Relaxed point defects in ZnAlSbTe (R3m)

Each is one defect in a periodic cell, named by the atoms that it adds and removes. Nearby atoms may have rearranged, and its site needn't be the most stable one. Unless it was free, the lattice is the bulk crystal's, which may come from another functional.

One Te vacancy (Al12Sb12Te11Zn12, charge +2), relaxed in r2SCAN+rVV10:
47
Lattice="-8.6601 2.5 -7.0658 -2.165 -8.7499 -7.0658 -10.8251 1.25 7.0658" pbc="T T T"
Sb -10.804 -6.239 -11.467
Al -10.864 -3.729 -10.659
Te -4.357 -7.471 -8.014
Te -10.822 -3.758 -8.002
Te -6.495 -3.752 -8.003
Te -15.131 -3.71 -8.027
Te -8.647 -0.04 -8.015
Zn -12.984 -5.001 -7.095
Zn -8.659 -4.999 -7.098
Zn -10.842 -1.274 -7.087
Zn -4.353 -4.99 -7.042
Zn -6.499 -1.279 -7.041
Zn -15.129 -1.23 -7.049
Zn -16.86 -5.265 -6.888
Zn -9.116 2.234 -6.885
Sb -13.048 -4.956 -4.462
Sb -8.616 -4.975 -4.467
Sb -4.349 -4.986 -4.459
Sb -6.493 -1.271 -4.458
Sb -15.143 -1.242 -4.464
Sb -10.817 -1.215 -4.487
Sb -12.956 2.491 -4.489
Sb -17.339 -4.989 -4.405
Sb -19.488 -1.27 -4.404
Al -10.833 -6.254 -4.088
Al -15.163 -6.282 -3.598
Al -6.482 -6.284 -3.623
Al -17.285 -2.477 -3.59
Al -12.956 -2.454 -3.619
Al -8.683 -2.471 -3.624
Al -4.334 -2.502 -3.585
Al -6.494 1.207 -3.591
Al -15.098 1.258 -3.62
Al -10.814 1.257 -3.561
Te -13.031 -2.502 -0.966
Te -8.62 -2.503 -0.964
Te -15.177 1.215 -0.967
Te -4.321 -2.5 -0.939
Te -10.839 1.243 -0.911
Te -6.498 1.254 -0.933
Zn -13.006 -0.009 -0.013
Zn -8.658 0.001 -0.031
Zn -4.357 -0.011 -0.023
Zn -10.829 -3.232 0.175
Sb -8.652 -0.072 2.602
Sb -13.009 -0.009 2.586
Al -10.858 -1.239 3.468

One Te vacancy (Al12Sb12Te11Zn12, charge -2), loosely relaxed in r2SCAN+rVV10:
47
Lattice="-8.6601 2.5 -7.0658 -2.165 -8.7499 -7.0658 -10.8251 1.25 7.0658" pbc="T T T"
Sb -10.781 -6.188 -11.64
Al -10.782 -3.752 -10.59
Te -4.358 -7.463 -8.089
Te -6.591 -3.78 -8.02
Te -8.591 0.299 -7.979
Te -15.13 -3.844 -7.939
Te -10.82 -3.671 -7.919
Zn -17.85 -4.794 -7.716
Zn -4.391 -4.983 -7.116
Zn -10.721 -1.095 -7.056
Zn -8.736 -5.077 -6.977
Zn -12.905 -5.026 -6.862
Sb -17.396 -4.964 -4.816
Sb -4.29 -5.013 -4.481
Sb -15.141 -1.338 -4.484
Sb -6.511 -1.273 -4.488
Sb -19.51 -1.229 -4.499
Sb -12.985 2.49 -4.457
Sb -10.793 -1.25 -4.436
Sb -8.698 -5.094 -4.324
Sb -12.738 -5.169 -4.201
Al -15.186 -6.145 -3.718
Al -17.369 -2.56 -3.661
Al -6.463 1.275 -3.683
Al -12.962 -2.58 -3.592
Al -4.31 -2.491 -3.627
Al -15.15 1.163 -3.611
Al -10.764 1.284 -3.64
Al -6.431 -6.25 -3.54
Al -8.641 -2.552 -3.527
Al -10.523 -6.5 -2.819
Te -15.159 1.235 -0.959
Te -6.512 1.202 -0.98
Te -8.819 -2.684 -0.873
Te -13.034 -2.463 -0.933
Te -4.336 -2.508 -0.946
Te -10.782 1.279 -0.944
Zn -12.511 -6.589 -0.116
Zn -17.383 0.021 -0.071
Zn -11.346 -4.402 -0.021
Zn -6.547 -3.813 -0.04
Zn -8.688 -0.12 -0.004
Zn -12.99 0.025 -0.017
Zn -4.313 0.013 -0.012
Sb -12.966 0.036 2.597
Sb -8.615 0.039 2.642
Al -10.785 -1.228 3.497

One Te vacancy (Al12Sb12Te11Zn12, charge -1, atomic moments summing to 0.5 μB), relaxed in r2SCAN+rVV10:
47
Lattice="-8.6601 2.5 -7.0658 -2.165 -8.7499 -7.0658 -10.8251 1.25 7.0658" pbc="T T T"
Sb -10.753 -6.185 -11.667
Al -10.815 -3.757 -10.607
Te -4.267 -7.482 -8.076
Te -6.6 -3.789 -8
Te -8.604 0.246 -8.008
Te -15.179 -3.818 -7.948
Te -10.833 -3.695 -7.936
Zn -17.794 -4.802 -7.553
Zn -4.395 -4.996 -7.12
Zn -6.57 -1.242 -7.127
Zn -10.738 -1.125 -7.074
Zn -8.754 -5.082 -6.964
Zn -12.937 -5.035 -6.91
Sb -17.383 -4.98 -4.745
Sb -4.311 -5.008 -4.486
Sb -19.51 -1.273 -4.494
Sb -15.153 -1.32 -4.468
Sb -10.797 -1.251 -4.454
Sb -6.518 -1.276 -4.482
Sb -12.984 2.497 -4.464
Sb -12.781 -5.133 -4.251
Sb -8.721 -5.081 -4.298
Al -15.169 -6.18 -3.701
Al -10.763 1.285 -3.683
Al -6.467 1.26 -3.66
Al -17.358 -2.564 -3.63
Al -12.968 -2.555 -3.597
Al -4.319 -2.492 -3.628
Al -15.148 1.183 -3.605
Al -6.453 -6.247 -3.548
Al -8.655 -2.535 -3.52
Al -10.645 -6.42 -2.88
Te -6.494 1.204 -0.963
Te -15.183 1.253 -0.955
Te -10.774 1.278 -0.973
Te -8.821 -2.662 -0.853
Te -13.026 -2.495 -0.938
Te -4.342 -2.506 -0.949
Zn -12.42 -6.699 -0.142
Zn -11.187 -4.303 -0.049
Zn -6.548 -3.792 -0.024
Zn -8.684 -0.076 0.02
Zn -12.985 0.029 -0.037
Zn -4.278 0.009 -0.014
Sb -12.974 0.022 2.575
Sb -8.625 0.054 2.673
Al -10.798 -1.242 3.462

One Te vacancy (Al12Sb12Te11Zn12, charge -3, atomic moments summing to 0.5 μB), relaxed in r2SCAN+rVV10:
47
Lattice="-8.6601 2.5 -7.0658 -2.165 -8.7499 -7.0658 -10.8251 1.25 7.0658" pbc="T T T"
Sb -10.767 -6.216 -11.614
Al -10.76 -3.732 -10.666
Te -4.22 -7.522 -8.034
Te -6.567 -3.792 -8.04
Te -10.826 -3.72 -7.977
Te -8.626 0.132 -8.022
Te -15.223 -3.822 -7.933
Zn -18.199 -4.936 -7.578
Zn -10.739 -1.189 -7.066
Zn -8.717 -5.037 -6.952
Zn -12.996 -4.982 -6.939
Sb -17.367 -4.996 -4.734
Sb -19.505 -1.283 -4.712
Sb -4.311 -5.007 -4.481
Sb -15.179 -1.268 -4.498
Sb -6.497 -1.242 -4.484
Sb -10.813 -1.253 -4.438
Sb -12.984 2.508 -4.439
Sb -12.793 -5.104 -4.276
Sb -8.726 -5.052 -4.298
Al -15.166 -6.164 -3.658
Al -17.392 -2.542 -3.691
Al -13.02 -2.534 -3.602
Al -4.304 -2.486 -3.622
Al -15.193 1.234 -3.598
Al -10.771 1.278 -3.62
Al -6.447 1.287 -3.613
Al -6.466 -6.225 -3.518
Al -8.628 -2.505 -3.522
Al -10.646 -6.186 -2.597
Te -13.019 -2.475 -0.942
Te -8.768 -2.548 -0.87
Te -4.319 -2.499 -0.938
Te -15.151 1.214 -0.938
Te -6.474 1.226 -0.92
Te -10.787 1.272 -0.923
Zn -11.224 -4.533 -0.506
Zn -12.19 -6.933 -0.101
Zn -15.189 -3.771 -0.064
Zn -6.553 -3.785 -0.058
Zn -17.366 -0.013 -0.068
Zn -12.996 -0.003 -0.005
Zn -4.241 0.036 -0.002
Zn -8.654 -0.031 0.122
Sb -12.947 0.022 2.609
Sb -8.647 0.201 2.778
Al -10.757 -1.303 3.429

One Sb vacancy (Al12Sb11Te12Zn12, charge +3), relaxed in r2SCAN+rVV10:
47
Lattice="-8.6601 2.5 -7.0658 -2.165 -8.7499 -7.0658 -10.8251 1.25 7.0658" pbc="T T T"
Al -10.812 -3.197 -10.463
Te -4.397 -7.456 -8.001
Te -10.83 -3.798 -7.955
Te -15.186 -3.741 -7.973
Te -6.467 -3.728 -7.971
Te -8.661 -0.073 -7.998
Zn -17.329 -5.044 -7.105
Zn -8.596 -4.964 -7.056
Zn -15.166 -1.256 -7.054
Zn -10.887 -1.243 -7.096
Zn -13.066 -4.987 -7.05
Sb -12.977 -5.008 -4.461
Sb -8.647 -4.993 -4.464
Sb -4.378 -5.011 -4.503
Sb -17.302 -4.921 -4.502
Sb -19.407 -1.27 -4.503
Sb -10.783 -1.316 -4.498
Sb -6.528 -1.286 -4.497
Sb -15.133 -1.24 -4.465
Sb -13.023 2.567 -4.494
Al -15.152 -6.24 -3.621
Al -10.806 -6.239 -3.616
Al -12.997 -2.516 -3.604
Al -4.324 -2.499 -3.617
Al -15.171 1.25 -3.606
Al -6.512 -6.225 -3.531
Al -17.262 -2.465 -3.53
Al -8.646 -2.528 -3.529
Al -11.286 0.981 -3.424
Al -6.01 0.985 -3.394
Te -4.36 -2.514 -0.958
Te -15.126 1.252 -0.95
Te -10.804 -6.235 -0.935
Te -12.973 -2.467 -0.949
Te -8.667 -2.533 -0.905
Te -10.798 1.263 -0.905
Te -6.536 1.269 -0.886
Zn -15.099 -3.699 -0.038
Zn -10.872 -3.73 -0.04
Zn -8.683 -0.078 0.017
Zn -4.351 -0.053 -0.026
Zn -17.256 0.029 -0.032
Zn -12.995 0.006 0.015
Sb -12.99 0.001 2.61
Sb -8.659 0.015 2.606
Al -10.815 -1.249 3.447
Zn -10.856 1.237 6.354

One Sb vacancy (Al12Sb11Te12Zn12, charge -3), relaxed in r2SCAN+rVV10:
47
Lattice="-8.6601 2.5 -7.0658 -2.165 -8.7499 -7.0658 -10.8251 1.25 7.0658" pbc="T T T"
Zn -10.549 -6.091 -13.132
Al -11.137 -4.398 -10.98
Te -6.544 -3.781 -8.066
Te -10.865 -3.735 -8.131
Te -4.234 -7.543 -7.974
Te -15.159 -3.757 -8.036
Te -8.644 0.101 -7.975
Zn -8.778 -5.064 -7.15
Zn -17.351 -4.963 -7.072
Zn -4.396 -5.043 -7.106
Zn -6.561 -1.289 -7.109
Zn -12.941 -4.967 -7.04
Zn -10.741 -1.275 -7.045
Sb -17.602 -5.08 -4.46
Sb -8.747 -5.048 -4.523
Sb -4.341 -4.989 -4.487
Sb -19.7 -1.451 -4.46
Sb -15.165 -1.254 -4.478
Sb -6.492 -1.261 -4.489
Sb -13.068 -4.894 -4.43
Sb -10.706 -0.955 -4.423
Sb -12.674 2.458 -4.423
Al -7.215 1.307 -3.914
Al -6.531 -6.256 -3.678
Al -17.407 -2.547 -3.672
Al -8.683 -2.525 -3.678
Al -10.926 -6.303 -3.619
Al -4.304 -2.484 -3.618
Al -12.882 -2.351 -3.605
Al -14.972 1.272 -3.606
Al -9.925 1.766 -3.571
Al -15.299 -6.181 -3.548
Te -6.5 1.212 -1.061
Te -10.867 -6.272 -0.965
Te -8.663 -2.493 -0.97
Te -12.986 -2.477 -0.935
Te -4.3 -2.487 -0.944
Te -15.128 1.238 -0.935
Te -10.763 1.289 -0.92
Zn -10.802 -3.792 -0.003
Zn -6.486 -3.745 -0.043
Zn -12.936 0.027 0.019
Zn -8.61 0.034 0.029
Zn -4.313 0.079 0.02
Sb -8.607 -0.113 2.638
Sb -12.932 0.035 2.635
Al -10.836 -1.406 3.516

One Sb vacancy (Al12Sb11Te12Zn12, charge -1), relaxed in r2SCAN+rVV10:
47
Lattice="-8.6601 2.5 -7.0658 -2.165 -8.7499 -7.0658 -10.8251 1.25 7.0658" pbc="T T T"
Al -11.174 -4.223 -10.691
Te -4.389 -7.439 -7.997
Te -15.185 -3.76 -8
Te -6.533 -3.774 -8.024
Te -10.852 -3.72 -8.003
Te -8.639 -0.079 -7.994
Zn -8.738 -5.047 -7.08
Zn -17.321 -5.038 -7.012
Zn -12.977 -4.965 -7.016
Zn -10.864 -1.253 -6.938
Sb -8.757 -5.06 -4.472
Sb -15.171 -1.255 -4.464
Sb -17.642 -5.075 -4.421
Sb -4.373 -4.962 -4.424
Sb -13.075 -4.877 -4.413
Sb -19.715 -1.489 -4.424
Sb -6.488 -1.311 -4.425
Sb -10.7 -0.915 -4.36
Sb -12.641 2.442 -4.361
Al -10.947 -6.317 -3.664
Al -6.552 -6.277 -3.639
Al -15.309 -6.168 -3.632
Al -17.396 -2.542 -3.635
Al -8.714 -2.54 -3.64
Al -4.268 -2.463 -3.608
Al -12.879 -2.328 -3.608
Al -7.08 1.18 -3.626
Al -14.955 1.266 -3.609
Al -9.781 1.85 -3.613
Te -10.807 -6.238 -0.964
Te -10.653 1.35 -0.994
Te -8.683 -2.514 -0.935
Te -4.316 -2.491 -0.935
Te -12.977 -2.44 -0.934
Te -15.095 1.233 -0.934
Te -6.482 1.211 -0.939
Zn -6.508 -3.757 -0.018
Zn -15.159 -3.661 0.044
Zn -17.246 -0.051 0.042
Zn -12.86 0.073 -0.038
Zn -10.858 -3.725 0.051
Zn -8.624 0 0.053
Zn -4.352 -0.03 0.129
Sb -12.9 0.051 2.595
Sb -8.601 -0.13 2.654
Al -10.832 -1.425 3.435
Zn -10.853 1.236 6.39

One Sb vacancy (Al12Sb11Te12Zn12, charge -2, atomic moments summing to 0.5 μB), loosely relaxed in r2SCAN+rVV10:
47
Lattice="-8.6601 2.5 -7.0658 -2.165 -8.7499 -7.0658 -10.8251 1.25 7.0658" pbc="T T T"
Al -11.118 -4.178 -10.761
Te -4.312 -7.504 -7.978
Te -15.186 -3.766 -8.011
Te -6.552 -3.789 -8.014
Te -10.874 -3.747 -8.038
Te -8.654 0.016 -7.983
Zn -8.776 -5.069 -7.07
Zn -4.358 -4.994 -7.07
Zn -6.507 -1.285 -7.076
Zn -17.363 -4.998 -7.045
Zn -12.981 -5.04 -7.042
Zn -10.795 -1.279 -6.999
Zn -8.759 2.435 -6.616
Sb -4.379 -4.963 -4.458
Sb -15.163 -1.254 -4.469
Sb -6.49 -1.312 -4.462
Sb -17.572 -5.075 -4.431
Sb -8.786 -5.072 -4.437
Sb -13.055 -4.889 -4.425
Sb -19.677 -1.433 -4.432
Sb -10.687 -0.904 -4.415
Sb -12.627 2.448 -4.419
Al -9.603 1.962 -4.049
Al -6.551 -6.284 -3.654
Al -8.719 -2.53 -3.652
Al -7.013 1.213 -3.71
Al -10.976 -6.337 -3.562
Al -15.264 -6.188 -3.588
Al -17.393 -2.543 -3.624
Al -4.278 -2.468 -3.613
Al -12.861 -2.329 -3.62
Al -14.948 1.278 -3.625
Te -10.696 1.33 -1.092
Te -6.517 1.208 -0.982
Te -12.978 -2.454 -0.941
Te -8.689 -2.515 -0.944
Te -4.307 -2.489 -0.942
Te -15.117 1.24 -0.947
Te -10.951 -6.323 -0.85
Zn -12.852 0.09 -0.06
Zn -10.844 -3.786 0.02
Zn -6.503 -3.754 -0.032
Zn -8.691 0.033 0.016
Zn -4.343 0.038 0.062
Sb -8.599 -0.109 2.633
Sb -12.911 0.048 2.582
Al -10.828 -1.376 3.473

One Sb vacancy (Al12Sb11Te12Zn12, charge -4, atomic moments summing to 0.4 μB), relaxed in r2SCAN+rVV10:
47
Lattice="-8.6601 2.5 -7.0658 -2.165 -8.7499 -7.0658 -10.8251 1.25 7.0658" pbc="T T T"
Zn -10.738 -6.202 -13.118
Al -10.92 -4.574 -10.946
Te -10.836 -3.763 -8.1
Te -4.265 -7.551 -7.994
Te -15.147 -3.763 -8.035
Te -6.51 -3.763 -8.027
Te -8.672 0.072 -7.989
Zn -17.354 -4.952 -7.058
Zn -12.932 -5.016 -7.061
Zn -8.741 -5.045 -7.095
Zn -10.778 -1.302 -7.056
Zn -4.376 -5.071 -7.045
Zn -6.574 -1.263 -7.044
Sb -8.679 -5.008 -4.473
Sb -15.153 -1.246 -4.476
Sb -17.542 -5.055 -4.447
Sb -4.213 -5.084 -4.435
Sb -13.034 -4.95 -4.442
Sb -19.643 -1.41 -4.444
Sb -6.509 -1.104 -4.434
Sb -10.76 -1.009 -4.441
Sb -12.749 2.438 -4.446
Al -7.257 1.58 -3.877
Al -9.992 1.73 -3.786
Al -6.464 -6.269 -3.684
Al -17.366 -2.526 -3.653
Al -8.661 -2.46 -3.683
Al -4.376 -2.526 -3.676
Al -10.859 -6.266 -3.58
Al -15.273 -6.202 -3.571
Al -12.898 -2.405 -3.617
Al -15.026 1.285 -3.617
Te -8.664 -2.479 -0.968
Te -4.317 -2.491 -0.971
Te -6.514 1.25 -1.035
Te -10.787 1.274 -1.003
Te -10.894 -6.286 -0.929
Te -12.984 -2.496 -0.94
Te -15.147 1.249 -0.939
Zn -10.793 -3.797 0.011
Zn -6.488 -3.743 -0.045
Zn -12.929 0.033 -0.001
Zn -8.646 0.064 0.005
Zn -4.35 0.074 0.005
Sb -8.639 -0.058 2.626
Sb -12.972 0.011 2.617
Al -10.842 -1.372 3.497

One Zn vacancy (Al12Sb12Te12Zn11, charge -2), relaxed in r2SCAN+rVV10:
47
Lattice="-8.6601 2.5 -7.0658 -2.165 -8.7499 -7.0658 -10.8251 1.25 7.0658" pbc="T T T"
Sb -10.827 -6.254 -11.757
Al -10.809 -3.857 -10.679
Te -4.209 -7.59 -7.97
Te -15.147 -3.756 -8
Te -10.823 -3.746 -8
Te -6.486 -3.747 -8
Te -8.677 0.143 -7.969
Zn -4.356 -5.114 -7.105
Zn -8.66 -4.999 -7.071
Zn -17.382 -4.946 -7.093
Zn -10.745 -1.221 -7.104
Zn -6.603 -1.219 -7.108
Zn -12.981 -5.002 -7.038
Sb -17.329 -5.009 -4.467
Sb -8.65 -4.996 -4.458
Sb -4.299 -5.011 -4.473
Sb -19.498 -1.255 -4.469
Sb -15.152 -1.249 -4.455
Sb -10.821 -1.226 -4.468
Sb -6.49 -1.22 -4.474
Sb -12.967 2.49 -4.469
Sb -12.99 -5.014 -4.43
Al -6.469 -6.249 -3.608
Al -17.33 -2.506 -3.601
Al -12.971 -2.499 -3.587
Al -8.646 -2.481 -3.607
Al -4.331 -2.501 -3.609
Al -15.145 1.265 -3.589
Al -10.73 1.303 -3.605
Al -6.577 1.315 -3.614
Al -15.182 -6.241 -3.518
Al -10.798 -6.236 -3.515
Te -10.913 -6.308 -0.903
Te -12.987 -2.522 -0.923
Te -8.659 -2.49 -0.933
Te -4.322 -2.495 -0.937
Te -15.168 1.254 -0.924
Te -10.833 1.25 -0.926
Te -6.491 1.25 -0.934
Zn -10.802 -3.842 -0.029
Zn -6.49 -3.748 -0.006
Zn -13.012 -0.018 0.01
Zn -8.661 0.013 0.022
Zn -4.265 0.06 -0.04
Sb -12.976 0.005 2.618
Sb -8.672 0.007 2.63
Al -10.828 -1.28 3.548

One Al vacancy (Al11Sb12Te12Zn12, charge -3), loosely relaxed in r2SCAN+rVV10:
47
Lattice="-8.6601 2.5 -7.0658 -2.165 -8.7499 -7.0658 -10.8251 1.25 7.0658" pbc="T T T"
Sb -10.832 -6.259 -11.511
Al -10.803 -3.748 -10.636
Te -4.308 -7.523 -8.027
Te -15.162 -3.759 -8.019
Te -10.824 -3.778 -7.984
Te -6.478 -3.744 -8.005
Te -8.666 0.023 -8.026
Zn -21.535 -4.939 -7.06
Zn -17.427 -4.927 -7.075
Zn -15.193 -1.273 -7.065
Zn -10.812 -1.265 -7.069
Zn -13.053 -5.009 -6.931
Zn -8.616 -4.984 -6.924
Sb -17.298 -5.004 -4.46
Sb -4.317 -5.015 -4.468
Sb -10.825 -1.29 -4.457
Sb -19.477 -1.233 -4.457
Sb -15.127 -1.237 -4.454
Sb -6.5 -1.239 -4.468
Sb -13.021 2.517 -4.457
Sb -12.72 -5.224 -4.37
Sb -8.854 -5.118 -4.359
Al -15.056 -6.196 -3.669
Al -6.564 -6.174 -3.65
Al -13 -2.672 -3.69
Al -8.628 -2.605 -3.652
Al -15.304 1.322 -3.689
Al -17.301 -2.492 -3.616
Al -4.317 -2.496 -3.624
Al -10.86 1.226 -3.608
Al -6.477 1.26 -3.573
Te -10.826 -6.255 -1.067
Te -12.968 -2.53 -0.976
Te -8.672 -2.509 -0.955
Te -4.333 -2.506 -0.951
Te -10.833 1.238 -0.95
Te -15.16 1.278 -0.973
Te -6.51 1.254 -0.922
Zn -10.819 -3.886 -0.005
Zn -15.127 -3.769 -0.023
Zn -17.317 0.031 -0.024
Zn -13.016 -0.024 -0.035
Zn -4.33 0.014 -0.002
Zn -8.689 -0.06 0.132
Sb -12.982 0.001 2.587
Sb -8.712 0.34 2.691
Al -10.724 -1.195 3.398

One Al vacancy (Al11Sb12Te12Zn12, charge -2, atomic moments summing to 0.5 μB), loosely relaxed in r2SCAN+rVV10:
47
Lattice="-8.6601 2.5 -7.0658 -2.165 -8.7499 -7.0658 -10.8251 1.25 7.0658" pbc="T T T"
Sb -10.805 -6.241 -11.522
Al -10.831 -3.727 -10.657
Te -4.287 -7.515 -8.017
Te -15.166 -3.769 -7.99
Te -10.848 -3.754 -8.006
Te -6.515 -3.765 -7.998
Te -8.645 0.043 -8.015
Zn -17.424 -4.96 -7.053
Zn -10.797 -1.249 -7.081
Zn -8.688 -5.026 -7.049
Zn -13.039 -5.013 -6.937
Sb -4.372 -5.004 -4.472
Sb -15.166 -1.26 -4.451
Sb -10.857 -1.26 -4.47
Sb -6.52 -1.292 -4.474
Sb -13.012 2.471 -4.468
Sb -12.659 -5.181 -4.378
Sb -8.798 -5.085 -4.44
Sb -17.264 -5.039 -4.447
Sb -19.49 -1.184 -4.447
Al -13.022 -2.644 -3.676
Al -15.291 1.287 -3.673
Al -6.571 -6.269 -3.593
Al -15.006 -6.203 -3.645
Al -8.713 -2.563 -3.592
Al -17.348 -2.518 -3.618
Al -4.319 -2.496 -3.606
Al -10.826 1.245 -3.601
Al -6.474 1.227 -3.596
Te -10.783 -6.235 -1.06
Te -12.985 -2.525 -0.966
Te -15.162 1.256 -0.964
Te -8.685 -2.503 -0.922
Te -4.33 -2.506 -0.941
Te -10.829 1.242 -0.948
Te -6.503 1.223 -0.946
Zn -12.856 -7.423 -0.004
Zn -10.839 -3.874 0.013
Zn -15.147 -3.763 -0.027
Zn -6.533 -3.771 0.001
Zn -17.322 0.008 -0.031
Zn -13.01 -0.024 -0.04
Zn -4.315 0.014 -0.013
Zn -8.685 -0.04 0.127
Sb -12.966 0.01 2.584
Sb -8.644 0.372 2.687
Al -10.707 -1.147 3.423

One interstitial Te atom (Al12Sb12Te13Zn12, charge -2), relaxed in r2SCAN+rVV10:
49
Lattice="-8.6601 2.5 -7.0658 -2.165 -8.7499 -7.0658 -10.8251 1.25 7.0658" pbc="T T T"
Sb -10.775 -6.191 -11.603
Al -10.839 -3.712 -10.646
Te -4.281 -7.593 -8.057
Te -15.219 -3.788 -7.984
Te -10.9 -3.774 -7.979
Te -6.519 -3.785 -7.903
Zn -17.349 -5.085 -7.089
Zn -4.385 -5.136 -7.069
Zn -13.033 -5.033 -7.079
Zn -8.72 -4.969 -7.035
Zn -11.503 -1.353 -6.969
Zn -15.728 -1.418 -6.848
Sb -17.309 -5.002 -4.474
Sb -12.997 -5.005 -4.48
Sb -4.337 -4.964 -4.454
Sb -10.837 -1.235 -4.483
Sb -13.011 2.527 -4.502
Sb -8.662 -4.992 -4.447
Sb -19.504 -1.184 -4.418
Sb -15.271 -1.307 -4.319
Sb -6.336 -1.31 -4.306
Al -10.786 1.312 -3.756
Al -15.143 -6.356 -3.709
Al -15.207 1.271 -3.673
Al -10.819 -6.246 -3.614
Al -6.481 -6.232 -3.584
Al -13.003 -2.509 -3.609
Al -8.629 -2.48 -3.629
Al -6.484 1.248 -3.641
Al -17.421 -2.533 -3.481
Al -4.091 -2.479 -3.457
Te -2.069 -2.39 -1.846
Te -10.618 1.326 -1.128
Te -10.745 -6.142 -0.961
Te -13.091 -2.542 -0.972
Te -8.901 -2.434 -0.97
Te -14.903 1.226 -1.049
Te -6.421 1.318 -0.98
Te -18.546 1.392 -0.928
Te -5.077 -2.595 -0.667
Zn -12.71 0.037 -0.389
Zn -8.544 0.05 -0.061
Zn -19.326 3.719 -0.064
Zn -4.346 -0.108 -0.04
Zn -10.965 -3.715 0.052
Zn -16.832 -0.111 0.208
Sb -12.923 0.049 2.128
Sb -8.7 0.026 2.518
Al -10.899 -1.157 3.523

One interstitial Te atom (Al12Sb12Te13Zn12, charge -1, atomic moments summing to 0.5 μB), relaxed in r2SCAN+rVV10:
49
Lattice="-8.6601 2.5 -7.0658 -2.165 -8.7499 -7.0658 -10.8251 1.25 7.0658" pbc="T T T"
Sb -10.792 -6.225 -11.59
Al -10.842 -3.742 -10.646
Te -4.319 -7.55 -8.036
Te -10.929 -3.866 -7.983
Te -15.205 -3.796 -7.999
Te -6.553 -3.791 -7.963
Zn -13.072 -5.102 -7.074
Zn -17.347 -5.043 -7.102
Zn -8.722 -5.001 -7.05
Zn -4.416 -5.091 -7.043
Zn -11.452 -1.503 -6.901
Zn -15.646 -1.413 -6.923
Sb -17.318 -4.991 -4.496
Sb -13.001 -4.998 -4.478
Sb -8.662 -4.999 -4.464
Sb -13.012 2.533 -4.495
Sb -4.331 -4.963 -4.432
Sb -15.237 -1.278 -4.377
Sb -10.838 -1.262 -4.43
Sb -19.512 -1.205 -4.436
Sb -6.337 -1.336 -4.324
Al -15.155 -6.289 -3.666
Al -6.478 1.227 -3.67
Al -15.2 1.281 -3.67
Al -10.812 1.291 -3.732
Al -10.823 -6.24 -3.624
Al -6.486 -6.226 -3.59
Al -13.015 -2.511 -3.585
Al -8.621 -2.497 -3.624
Al -17.395 -2.514 -3.546
Al -4.067 -2.504 -3.395
Te -1.876 -2.497 -1.67
Te -10.712 1.253 -1.092
Te -18.479 1.584 -1.053
Te -10.729 -6.082 -0.97
Te -8.841 -2.433 -0.969
Te -15.001 1.238 -1.023
Te -6.42 1.302 -1.014
Te -13.109 -2.543 -0.945
Te -4.933 -2.591 -0.73
Zn -12.838 0.017 -0.282
Zn -8.545 0.066 -0.112
Zn -12.86 -7.382 -0.044
Zn -10.935 -3.662 0.035
Zn -4.353 -0.076 -0.025
Zn -16.997 -0.158 0.178
Sb -12.96 0.073 2.264
Sb -8.666 0.045 2.46
Al -10.853 -1.167 3.414

One interstitial Sb atom (Al12Sb13Te12Zn12, charge +1), loosely relaxed in r2SCAN+rVV10:
49
Lattice="-8.6601 2.5 -7.0658 -2.165 -8.7499 -7.0658 -10.8251 1.25 7.0658" pbc="T T T"
Sb -10.767 -6.19 -11.237
Al -10.776 -3.63 -10.6
Te -8.915 -0.576 -8.15
Te -4.596 -7.46 -8.032
Te -10.817 -3.928 -7.958
Te -14.921 -3.732 -7.98
Te -6.425 -3.722 -7.965
Zn -12.931 -5.164 -7.005
Zn -16.998 -4.989 -7.031
Zn -8.554 -4.97 -7.026
Zn -4.286 -4.991 -7.017
Zn -11.116 -1.519 -6.992
Zn -15.176 -1.252 -7.05
Zn -6.519 -1.174 -7.034
Sb -19.412 -1.293 -4.503
Sb -15.122 -1.232 -4.452
Sb -17.243 -4.967 -4.436
Sb -12.958 -5.025 -4.403
Sb -8.591 -4.967 -4.43
Sb -4.299 -4.978 -4.435
Sb -10.814 -1.292 -4.439
Sb -6.484 -1.196 -4.425
Sb -12.978 2.515 -4.406
Al -15.134 -6.266 -3.602
Al -10.765 -6.228 -3.586
Al -6.439 -6.236 -3.555
Al -17.247 -2.484 -3.554
Al -12.984 -2.51 -3.58
Al -8.621 -2.473 -3.561
Al -4.327 -2.476 -3.587
Al -10.842 1.21 -3.617
Al -15.134 1.255 -3.568
Al -6.397 1.279 -3.459
Te -10.305 -5.913 -0.986
Te -12.993 -2.525 -0.93
Te -4.372 -2.515 -0.924
Te -8.584 -2.379 -0.91
Te -10.854 1.166 -0.947
Te -15.133 1.278 -0.921
Te -6.507 1.267 -0.81
Zn -0.732 -0.536 -0.699
Zn -10.767 -3.524 0.012
Zn -13.023 -0.04 -0.004
Zn -4.459 -0.074 0.086
Zn -8.681 0.069 0.09
Sb -18.034 3.289 0.469
Sb -12.982 -0.01 2.595
Sb -8.662 0.007 2.7
Al -10.836 -1.312 3.403
